Relaxed surfaces of ZrRh2Mg2 (I4/mmm)

Miller indices refer to the conventional cell with roughly a = 3.2 Å, c = 16.5 Å. A slab's termination, or an adsorbate's site, needn't be the most stable one. Unless it was free, the lattice is the bulk crystal's, which may come from another functional.

A (001) slab (4 Mg, 4 Rh and 2 Zr atoms), relaxed in r2SCAN:
10
Lattice="3.2327 0 0 0 3.2327 0 0 0 29.5129" pbc="T T F"
Mg 0 0 7.528
Rh 1.616 1.616 9.045
Zr 0 0 10.633
Rh 1.616 1.616 12.185
Mg 0 0 13.75
Mg 1.616 1.616 15.763
Rh 0 0 17.328
Zr 1.616 1.616 18.88
Rh 0 0 20.468
Mg 1.616 1.616 21.985
